Relaxed structures from a DFT study of these cases:
- MoO2Cl2 adsorbed on a full inhibitor layer of acetylacetone (enol) (bound by Hacac → C5H7O2* + ½ H2; 3.4 per nm²) on bare TiN(100)
- the reaction MoO2Cl2 → MoO2Cl* + Cl* at a full inhibitor layer of acetylacetone (enol) (bound by Hacac → C5H7O2* + ½ H2; 3.4 per nm²) on bare TiN(100)
- MoO2Cl2 adsorbed on a full inhibitor layer of acetylacetone (enol) (bound by Hacac → C5H7O2* + ½ H2; 3.4 per nm²), less one molecule per cell, on bare TiN(100)
- the reaction MoO2Cl2 → MoO2Cl* + Cl* at a full inhibitor layer of acetylacetone (enol) (bound by Hacac → C5H7O2* + ½ H2; 3.4 per nm²), less one molecule per cell, on bare TiN(100)
- the reaction MoO2Cl2 → MoO2Cl2* (between the inhibitors) at a full inhibitor layer of acetylacetone (enol) (bound by Hacac → C5H7O2* + ½ H2; 3.4 per nm²), less one molecule per cell, on bare TiN(100)

They can include metastable forms and reference structures, such as a clean host or a free molecule. Learned potentials proposed many of the starting structures, and made any amorphous part.

A slab (C25Cl2H35MoN80O12Ti80), relaxed in r2SCAN+rVV10 with the first 80 atoms held:
235
Lattice="13.3585 0 0 0 13.3585 0 0 0 27.5" pbc="T T F"
N 0 0 6
N 6.679 0 6
Ti 4.676 0.668 6
Ti 11.355 0.668 6
N 2.672 1.336 6
N 9.351 1.336 6
Ti 0.668 2.004 6
Ti 7.347 2.004 6
N 5.343 2.672 6
N 12.023 2.672 6
Ti 3.34 3.34 6
Ti 10.019 3.34 6
N 1.336 4.008 6
N 8.015 4.008 6
Ti 6.011 4.676 6
Ti 12.691 4.676 6
N 4.008 5.343 6
N 10.687 5.343 6
Ti 2.004 6.011 6
Ti 8.683 6.011 6
N 0 6.679 6
N 6.679 6.679 6
Ti 4.676 7.347 6
Ti 11.355 7.347 6
N 2.672 8.015 6
N 9.351 8.015 6
Ti 0.668 8.683 6
Ti 7.347 8.683 6
N 5.343 9.351 6
N 12.023 9.351 6
Ti 3.34 10.019 6
Ti 10.019 10.019 6
N 1.336 10.687 6
N 8.015 10.687 6
Ti 6.011 11.355 6
Ti 12.691 11.355 6
N 4.008 12.023 6
N 10.687 12.023 6
Ti 2.004 12.691 6
Ti 8.683 12.691 6
Ti 0 0 8.112
Ti 6.679 0 8.112
N 4.676 0.668 8.112
N 11.355 0.668 8.112
Ti 2.672 1.336 8.112
Ti 9.351 1.336 8.112
N 0.668 2.004 8.112
N 7.347 2.004 8.112
Ti 5.343 2.672 8.112
Ti 12.023 2.672 8.112
N 3.34 3.34 8.112
N 10.019 3.34 8.112
Ti 1.336 4.008 8.112
Ti 8.015 4.008 8.112
N 6.011 4.676 8.112
N 12.691 4.676 8.112
Ti 4.008 5.343 8.112
Ti 10.687 5.343 8.112
N 2.004 6.011 8.112
N 8.683 6.011 8.112
Ti 0 6.679 8.112
Ti 6.679 6.679 8.112
N 4.676 7.347 8.112
N 11.355 7.347 8.112
Ti 2.672 8.015 8.112
Ti 9.351 8.015 8.112
N 0.668 8.683 8.112
N 7.347 8.683 8.112
Ti 5.343 9.351 8.112
Ti 12.023 9.351 8.112
N 3.34 10.019 8.112
N 10.019 10.019 8.112
Ti 1.336 10.687 8.112
Ti 8.015 10.687 8.112
N 6.011 11.355 8.112
N 12.691 11.355 8.112
Ti 4.008 12.023 8.112
Ti 10.687 12.023 8.112
N 2.004 12.691 8.112
N 8.683 12.691 8.112
N 0.003 0.003 10.234
Ti 4.644 0.662 10.221
Ti 11.325 0.661 10.21
Ti 0.704 2.005 10.225
Ti 7.382 2.007 10.22
N 5.344 2.671 10.231
N 12.026 2.671 10.229
Ti 3.309 3.335 10.226
Ti 9.992 3.33 10.217
Ti 6.037 4.68 10.22
Ti 12.723 4.685 10.21
N 4.007 5.346 10.246
N 10.688 5.338 10.234
Ti 1.983 6.022 10.229
Ti 8.666 6.025 10.223
Ti 11.355 7.351 10.213
Ti 0.7 8.669 10.225
N 12.026 9.353 10.236
Ti 3.33 10.025 10.228
Ti 9.988 10.029 10.223
Ti 6.004 11.321 10.235
Ti 12.697 11.352 10.218
Ti 2.032 12.683 10.221
Ti 8.711 12.691 10.219
N 6.677 13.354 10.242
N 2.675 1.334 10.264
N 9.354 1.333 10.264
N 1.336 4.011 10.261
N 8.016 4.011 10.251
N 6.669 6.683 10.265
N 13.351 6.686 10.259
Ti 4.668 7.374 10.251
N 2.674 8.013 10.277
N 9.353 8.017 10.258
Ti 7.354 8.674 10.252
N 5.341 9.347 10.273
N 1.337 10.687 10.259
N 8.008 10.688 10.267
N 4.016 12.018 10.265
N 10.695 12.016 10.255
Ti 6.682 0.011 12.21
Ti 5.342 2.68 12.206
Ti 12.016 2.672 12.199
Ti 3.991 5.347 12.224
Ti 10.68 5.335 12.212
Ti 12.033 9.363 12.214
Ti 0.005 13.355 12.206
N 4.702 0.679 12.322
N 11.388 0.675 12.308
N 0.653 1.996 12.33
N 7.339 1.991 12.332
N 10.041 3.345 12.345
N 5.993 4.668 12.327
N 12.664 4.665 12.288
N 2.006 6.004 12.325
N 8.703 6.002 12.306
N 11.342 7.346 12.324
N 0.643 8.688 12.303
N 7.349 8.674 12.331
N 3.34 10.012 12.312
N 10.033 10.023 12.3
N 6.013 11.369 12.3
N 12.698 11.356 12.304
N 1.994 12.705 12.291
N 8.688 12.707 12.272
Ti 2.677 1.337 12.424
Ti 9.37 1.321 12.437
N 3.351 3.353 12.357
Ti 1.331 3.998 12.39
Ti 8.041 3.976 12.364
Ti 6.692 6.609 12.356
Ti 13.352 6.666 12.392
N 4.657 7.319 12.356
Ti 9.425 7.995 12.433
Ti 5.263 9.348 12.423
Ti 1.343 10.699 12.41
Ti 8.013 10.709 12.403
Ti 4.017 12.045 12.431
Ti 10.711 12.029 12.406
Ti 2.633 8.009 12.463
O 9.112 8.181 14.29
O 5.652 9.242 14.314
O 1.323 10.764 14.338
O 10.778 12.009 14.343
O 9.518 1.232 14.411
O 2.775 1.286 14.399
O 1.006 4.097 14.39
O 7.846 4.067 14.375
O 13.162 6.679 14.383
O 2.424 8.084 14.436
O 4.035 12.059 14.38
O 6.761 6.728 14.532
Mo 7.398 8.82 14.614
H 12.168 2.036 14.832
H 5.582 2.077 14.785
Cl 7.905 11.166 14.816
H 0.536 1.749 15.118
H 7.288 1.692 15.06
C 6.84 3.798 15.091
C 13.343 3.827 15.099
C 12.459 6.159 15.308
C 6.482 2.358 15.352
C 13.05 2.375 15.396
C 6.01 6.145 15.424
H 10.797 7.491 15.438
H 4.349 7.435 15.494
C 9.854 1.124 15.637
C 3.235 1.279 15.587
C 12.467 4.79 15.616
C 1.886 8.146 15.588
C 1.161 10.55 15.579
C 10.684 12.12 15.603
C 4.131 12.292 15.621
H 3.193 3.407 15.729
C 6.005 4.775 15.652
H 9.706 3.242 15.887
H 2.151 6.03 15.854
H 13.294 12.268 15.903
H 11.763 10.312 15.953
C 11.585 7.09 16.086
H 4.177 10.232 16.14
C 3.841 0.183 16.201
C 5.049 6.972 16.192
C 1.348 9.304 16.174
C 10.35 13.322 16.24
H 11.74 4.45 16.343
H 6.209 2.204 16.398
H 12.787 2.228 16.446
C 3.049 2.545 16.382
H 5.26 4.421 16.351
C 1.887 6.906 16.444
H 12.187 7.945 16.409
H 10.052 10.249 16.365
C 10.946 10.881 16.402
H 5.679 11.078 16.433
C 0.754 11.74 16.398
H 1.597 12.435 16.448
C 9.653 2.344 16.5
C 4.592 11.173 16.501
H 5.564 7.782 16.709
H 2.023 2.605 16.755
H 4.522 6.358 16.914
H 11.12 6.615 16.948
H 0.906 6.754 16.893
H 8.661 2.319 16.959
Cl 7.717 8.767 16.974
H 3.723 2.59 17.237
H 1.074 9.219 17.219
H 4.076 0.287 17.253
H 10.382 2.384 17.309
H 2.591 7.028 17.269
H 10.451 13.347 17.318
H 11.168 11.098 17.446
H 0.459 11.468 17.41
H 4.319 11.339 17.543

A slab (C25Cl2H35MoN80O12Ti80), relaxed in r2SCAN+rVV10 with the first 80 atoms held:
235
Lattice="13.3585 0 0 0 13.3585 0 0 0 27.5" pbc="T T F"
N 0 0 6
N 6.679 0 6
Ti 4.676 0.668 6
Ti 11.355 0.668 6
N 2.672 1.336 6
N 9.351 1.336 6
Ti 0.668 2.004 6
Ti 7.347 2.004 6
N 5.343 2.672 6
N 12.023 2.672 6
Ti 3.34 3.34 6
Ti 10.019 3.34 6
N 1.336 4.008 6
N 8.015 4.008 6
Ti 6.011 4.676 6
Ti 12.691 4.676 6
N 4.008 5.343 6
N 10.687 5.343 6
Ti 2.004 6.011 6
Ti 8.683 6.011 6
N 0 6.679 6
N 6.679 6.679 6
Ti 4.676 7.347 6
Ti 11.355 7.347 6
N 2.672 8.015 6
N 9.351 8.015 6
Ti 0.668 8.683 6
Ti 7.347 8.683 6
N 5.343 9.351 6
N 12.023 9.351 6
Ti 3.34 10.019 6
Ti 10.019 10.019 6
N 1.336 10.687 6
N 8.015 10.687 6
Ti 6.011 11.355 6
Ti 12.691 11.355 6
N 4.008 12.023 6
N 10.687 12.023 6
Ti 2.004 12.691 6
Ti 8.683 12.691 6
Ti 0 0 8.112
Ti 6.679 0 8.112
N 4.676 0.668 8.112
N 11.355 0.668 8.112
Ti 2.672 1.336 8.112
Ti 9.351 1.336 8.112
N 0.668 2.004 8.112
N 7.347 2.004 8.112
Ti 5.343 2.672 8.112
Ti 12.023 2.672 8.112
N 3.34 3.34 8.112
N 10.019 3.34 8.112
Ti 1.336 4.008 8.112
Ti 8.015 4.008 8.112
N 6.011 4.676 8.112
N 12.691 4.676 8.112
Ti 4.008 5.343 8.112
Ti 10.687 5.343 8.112
N 2.004 6.011 8.112
N 8.683 6.011 8.112
Ti 0 6.679 8.112
Ti 6.679 6.679 8.112
N 4.676 7.347 8.112
N 11.355 7.347 8.112
Ti 2.672 8.015 8.112
Ti 9.351 8.015 8.112
N 0.668 8.683 8.112
N 7.347 8.683 8.112
Ti 5.343 9.351 8.112
Ti 12.023 9.351 8.112
N 3.34 10.019 8.112
N 10.019 10.019 8.112
Ti 1.336 10.687 8.112
Ti 8.015 10.687 8.112
N 6.011 11.355 8.112
N 12.691 11.355 8.112
Ti 4.008 12.023 8.112
Ti 10.687 12.023 8.112
N 2.004 12.691 8.112
N 8.683 12.691 8.112
N 0.002 0.003 10.233
Ti 4.669 0.652 10.232
Ti 11.326 0.658 10.212
Ti 0.701 2.008 10.221
Ti 7.373 1.983 10.232
N 5.345 2.672 10.241
N 12.021 2.674 10.231
Ti 3.306 3.329 10.224
Ti 9.979 3.335 10.227
Ti 6.05 4.686 10.223
Ti 12.724 4.688 10.21
N 4.008 5.343 10.244
N 10.685 5.339 10.238
Ti 1.982 6.023 10.222
Ti 8.662 6.032 10.223
Ti 4.677 7.375 10.229
Ti 11.343 7.353 10.223
Ti 0.7 8.67 10.218
N 12.027 9.351 10.234
Ti 3.34 10.026 10.232
Ti 9.987 10.03 10.222
N 8.01 10.69 10.237
Ti 12.703 11.349 10.217
Ti 6.013 11.351 10.24
Ti 2.028 12.686 10.223
Ti 8.692 12.713 10.217
N 6.678 0 10.272
N 2.68 1.331 10.266
N 9.356 1.339 10.271
N 1.335 4.013 10.258
N 8.013 4.006 10.267
N 6.667 6.681 10.266
N 13.348 6.688 10.259
N 2.678 8.015 10.264
N 9.354 8.016 10.257
Ti 7.35 8.666 10.297
N 5.342 9.356 10.264
N 1.34 10.686 10.264
N 4.011 12.021 10.266
N 10.694 12.018 10.253
Ti 5.34 2.676 12.213
Ti 12.018 2.673 12.199
Ti 3.983 5.338 12.215
Ti 10.684 5.339 12.217
Ti 12.021 9.357 12.212
Ti 0.005 13.352 12.206
N 4.697 0.681 12.325
N 11.393 0.675 12.31
N 0.651 1.998 12.327
N 7.339 1.995 12.34
N 5.979 4.667 12.326
N 12.662 4.672 12.291
N 2.01 6.005 12.312
N 8.699 6.007 12.301
N 4.662 7.333 12.311
N 11.342 7.348 12.334
N 0.651 8.684 12.287
N 7.35 8.675 12.334
N 3.343 10.017 12.305
N 10.058 10.018 12.278
Ti 8.043 10.738 12.345
N 5.989 11.368 12.255
N 12.698 11.355 12.314
N 1.982 12.7 12.293
N 8.714 12.699 12.259
Ti 6.679 0.01 12.441
Ti 9.384 1.328 12.444
Ti 2.664 1.352 12.428
N 3.349 3.356 12.353
N 10.039 3.355 12.353
Ti 1.329 4.01 12.388
Ti 8.03 3.989 12.42
Ti 6.657 6.61 12.416
Ti 0.008 6.679 12.397
Ti 2.666 8.009 12.43
Ti 1.331 10.681 12.429
Ti 3.997 12.038 12.434
Ti 10.716 12.031 12.41
Ti 9.399 8.006 12.518
Ti 5.302 9.378 12.495
O 5.654 9.325 14.333
O 10.669 11.987 14.324
O 2.738 1.327 14.381
O 9.598 1.276 14.416
O 1.019 4.13 14.379
O 7.783 4.119 14.364
O 6.59 6.692 14.448
O 13.219 6.72 14.386
O 2.569 8.041 14.363
O 9.089 8.128 14.356
Mo 7.523 9.19 14.355
O 1.315 10.636 14.367
O 3.904 12.073 14.38
Cl 6.947 12.863 14.706
H 12.192 2.095 14.872
H 5.735 2.176 14.937
H 0.559 1.797 15.146
C 0.019 3.875 15.122
C 6.913 3.911 15.277
C 12.542 6.223 15.343
H 7.381 1.828 15.358
C 13.079 2.429 15.43
C 3.264 1.353 15.548
H 10.912 7.586 15.502
C 9.913 1.134 15.639
C 6.564 2.5 15.584
H 3.503 3.471 15.622
C 6.213 6.274 15.593
C 2.2 8.064 15.578
C 1.308 10.413 15.62
C 10.711 12.119 15.588
C 4.069 12.341 15.604
C 12.539 4.857 15.669
H 9.655 3.241 15.933
H 12.008 10.462 15.882
C 6.27 4.93 15.973
H 3.25 6.244 15.96
H 0.154 12.174 16.01
C 11.71 7.18 16.135
H 5.003 7.969 16.088
H 4.281 10.276 16.068
C 3.847 0.258 16.165
H 1.522 6.162 16.247
C 1.642 9.187 16.208
C 10.404 13.318 16.231
C 3.181 2.663 16.283
H 10.317 10.16 16.253
C 11.119 10.896 16.344
H 11.831 4.535 16.421
C 2.402 6.799 16.362
H 12.344 8.02 16.433
C 9.728 2.335 16.533
H 12.826 2.287 16.482
Cl 7.865 10.033 16.523
C 4.515 11.241 16.511
C 0.932 11.578 16.491
H 6.213 2.364 16.607
H 2.145 2.881 16.551
C 5.684 7.27 16.573
H 5.602 11.293 16.613
H 1.801 12.232 16.607
H 5.732 4.65 16.87
H 6.521 7.872 16.944
H 11.262 6.722 17.014
H 8.804 2.229 17.107
H 4.158 0.382 17.195
H 3.786 2.659 17.188
H 10.543 2.417 17.253
H 1.5 9.114 17.279
H 10.539 13.345 17.305
H 5.211 6.778 17.42
H 2.553 6.994 17.424
H 11.3 11.091 17.4
H 0.602 11.265 17.48
H 4.071 11.337 17.503

A slab (C25Cl2H35MoN80O12Ti80, net moment 1.3 μB), relaxed in r2SCAN+rVV10 with the first 80 atoms held:
235
Lattice="13.3585 0 0 0 13.3585 0 0 0 27.5" pbc="T T F"
N 0 0 6
N 6.679 0 6
Ti 4.676 0.668 6
Ti 11.355 0.668 6
N 2.672 1.336 6
N 9.351 1.336 6
Ti 0.668 2.004 6
Ti 7.347 2.004 6
N 5.343 2.672 6
N 12.023 2.672 6
Ti 3.34 3.34 6
Ti 10.019 3.34 6
N 1.336 4.008 6
N 8.015 4.008 6
Ti 6.011 4.676 6
Ti 12.691 4.676 6
N 4.008 5.343 6
N 10.687 5.343 6
Ti 2.004 6.011 6
Ti 8.683 6.011 6
N 0 6.679 6
N 6.679 6.679 6
Ti 4.676 7.347 6
Ti 11.355 7.347 6
N 2.672 8.015 6
N 9.351 8.015 6
Ti 0.668 8.683 6
Ti 7.347 8.683 6
N 5.343 9.351 6
N 12.023 9.351 6
Ti 3.34 10.019 6
Ti 10.019 10.019 6
N 1.336 10.687 6
N 8.015 10.687 6
Ti 6.011 11.355 6
Ti 12.691 11.355 6
N 4.008 12.023 6
N 10.687 12.023 6
Ti 2.004 12.691 6
Ti 8.683 12.691 6
Ti 0 0 8.112
Ti 6.679 0 8.112
N 4.676 0.668 8.112
N 11.355 0.668 8.112
Ti 2.672 1.336 8.112
Ti 9.351 1.336 8.112
N 0.668 2.004 8.112
N 7.347 2.004 8.112
Ti 5.343 2.672 8.112
Ti 12.023 2.672 8.112
N 3.34 3.34 8.112
N 10.019 3.34 8.112
Ti 1.336 4.008 8.112
Ti 8.015 4.008 8.112
N 6.011 4.676 8.112
N 12.691 4.676 8.112
Ti 4.008 5.343 8.112
Ti 10.687 5.343 8.112
N 2.004 6.011 8.112
N 8.683 6.011 8.112
Ti 0 6.679 8.112
Ti 6.679 6.679 8.112
N 4.676 7.347 8.112
N 11.355 7.347 8.112
Ti 2.672 8.015 8.112
Ti 9.351 8.015 8.112
N 0.668 8.683 8.112
N 7.347 8.683 8.112
Ti 5.343 9.351 8.112
Ti 12.023 9.351 8.112
N 3.34 10.019 8.112
N 10.019 10.019 8.112
Ti 1.336 10.687 8.112
Ti 8.015 10.687 8.112
N 6.011 11.355 8.112
N 12.691 11.355 8.112
Ti 4.008 12.023 8.112
Ti 10.687 12.023 8.112
N 2.004 12.691 8.112
N 8.683 12.691 8.112
N 0.003 0.002 10.233
Ti 4.669 0.654 10.234
Ti 11.327 0.659 10.211
Ti 0.7 2.008 10.221
Ti 7.372 1.984 10.232
N 5.344 2.671 10.238
N 12.021 2.675 10.23
Ti 3.306 3.328 10.225
Ti 9.981 3.334 10.227
Ti 6.046 4.681 10.221
Ti 12.723 4.689 10.21
N 4.008 5.343 10.243
N 10.685 5.34 10.238
Ti 1.982 6.022 10.223
Ti 8.664 6.035 10.225
Ti 4.679 7.375 10.232
Ti 11.342 7.354 10.224
Ti 0.699 8.67 10.22
N 12.027 9.351 10.234
Ti 3.342 10.025 10.234
Ti 9.989 10.027 10.222
N 8.008 10.687 10.245
Ti 6.009 11.349 10.239
Ti 12.703 11.35 10.217
Ti 2.029 12.684 10.224
Ti 8.694 12.717 10.212
N 6.678 0 10.271
N 2.68 1.331 10.267
N 9.356 1.339 10.27
N 1.335 4.013 10.258
N 8.013 4.007 10.266
N 6.669 6.683 10.269
N 13.348 6.689 10.26
N 2.678 8.015 10.264
N 9.352 8.018 10.253
Ti 7.35 8.67 10.271
N 5.343 9.355 10.261
N 1.341 10.686 10.265
N 4.012 12.021 10.266
N 10.694 12.018 10.252
Ti 5.341 2.677 12.214
Ti 12.017 2.674 12.2
Ti 3.982 5.337 12.216
Ti 10.682 5.345 12.216
Ti 12.019 9.355 12.212
Ti 0.005 13.353 12.206
N 4.697 0.678 12.327
N 11.393 0.677 12.31
N 0.651 1.998 12.326
N 7.339 1.995 12.339
N 5.979 4.667 12.328
N 12.661 4.674 12.291
N 2.009 6.005 12.313
N 8.7 6.009 12.302
N 4.664 7.331 12.316
N 11.337 7.351 12.331
N 0.65 8.683 12.288
N 7.35 8.672 12.326
N 3.347 10.015 12.303
N 10.054 10.023 12.279
Ti 8.046 10.749 12.343
N 5.991 11.369 12.251
N 12.698 11.356 12.316
N 1.983 12.698 12.294
N 8.716 12.7 12.254
Ti 6.678 0.006 12.435
Ti 9.382 1.33 12.442
Ti 2.665 1.351 12.429
N 3.348 3.354 12.355
N 10.038 3.357 12.353
Ti 1.328 4.008 12.388
Ti 8.032 3.988 12.41
Ti 6.659 6.599 12.399
Ti 0.012 6.678 12.398
Ti 2.67 8.012 12.43
Ti 1.328 10.681 12.431
Ti 3.996 12.034 12.436
Ti 10.717 12.032 12.41
Ti 9.383 8.015 12.537
Ti 5.319 9.372 12.508
O 5.652 9.347 14.335
O 10.659 11.99 14.326
O 2.734 1.324 14.382
O 9.583 1.279 14.412
O 1.012 4.126 14.379
O 7.778 4.129 14.364
O 6.637 6.733 14.441
O 13.216 6.721 14.386
O 2.57 8.038 14.364
O 9.099 8.149 14.362
Mo 7.528 9.222 14.41
O 1.317 10.632 14.368
O 3.907 12.071 14.381
Cl 6.964 12.832 14.705
H 12.163 2.103 14.854
H 5.678 2.173 14.868
H 0.529 1.789 15.127
C 0.005 3.873 15.113
C 6.856 3.917 15.222
H 7.326 1.834 15.304
C 12.536 6.223 15.341
C 13.053 2.427 15.412
C 6.502 2.503 15.519
H 10.916 7.598 15.511
C 9.889 1.138 15.637
C 3.244 1.344 15.556
H 3.441 3.465 15.649
C 6.191 6.29 15.554
C 2.194 8.057 15.576
C 1.301 10.405 15.62
C 10.7 12.128 15.59
C 4.062 12.335 15.607
C 12.526 4.856 15.66
H 9.607 3.242 15.932
C 6.172 4.932 15.885
H 11.969 10.445 15.874
H 3.246 6.239 15.959
H 0.136 12.157 16.011
C 11.712 7.18 16.14
H 4.997 7.984 16.079
H 4.265 10.27 16.074
C 3.83 0.249 16.171
H 1.516 6.15 16.228
C 1.633 9.178 16.208
C 10.389 13.327 16.23
C 3.137 2.645 16.303
H 10.282 10.191 16.302
H 11.813 4.533 16.408
C 2.393 6.789 16.357
H 12.352 8.012 16.446
C 11.104 10.908 16.354
C 9.677 2.335 16.531
H 12.798 2.282 16.464
H 6.141 2.365 16.538
C 4.504 11.234 16.514
C 0.919 11.568 16.491
H 2.098 2.839 16.576
C 5.673 7.272 16.552
Cl 7.854 9.983 16.623
H 5.592 11.281 16.616
H 1.784 12.226 16.605
H 5.589 4.646 16.752
H 6.515 7.861 16.931
H 11.261 6.716 17.016
H 8.743 2.218 17.086
H 4.128 0.368 17.206
H 3.742 2.644 17.208
H 10.477 2.421 17.268
H 1.485 9.102 17.277
H 10.518 13.353 17.305
H 5.196 6.769 17.39
H 2.531 6.979 17.421
H 11.319 11.118 17.4
H 0.592 11.253 17.481
H 4.062 11.335 17.507
